Relaxed surfaces of VMg2B4 (R-3m)

Miller indices refer to the conventional cell with roughly a = 3.0 Å, c = 27.2 Å. A slab's termination, or an adsorbate's site, needn't be the most stable one. Unless it was free, the lattice is the bulk crystal's, which may come from another functional.

A (0001) slab (16 B, 8 Mg and 4 V atoms), relaxed in r2SCAN:
28
Lattice="3.0153 0 0 0 5.226 0 0 0 30.4833" pbc="T T F"
Mg 0 0.042 7.243
Mg 1.508 2.655 7.243
B 1.508 0.914 9.068
B 0 1.783 9.067
B 0 3.527 9.068
B 1.508 4.396 9.067
V 0 0.043 10.61
V 1.508 2.656 10.61
B 1.508 0.915 12.154
B 0 1.786 12.154
B 0 3.528 12.154
B 1.508 4.399 12.154
Mg 0 0.047 13.931
Mg 1.508 2.66 13.931
Mg 0 1.812 16.552
Mg 1.508 4.425 16.552
B 0 0.073 18.33
B 1.508 0.944 18.33
B 1.508 2.686 18.33
B 0 3.557 18.33
V 0 1.816 19.873
V 1.508 4.429 19.873
B 0 0.076 21.416
B 1.508 0.946 21.416
B 1.508 2.689 21.416
B 0 3.559 21.416
Mg 0 1.817 23.24
Mg 1.508 4.43 23.24
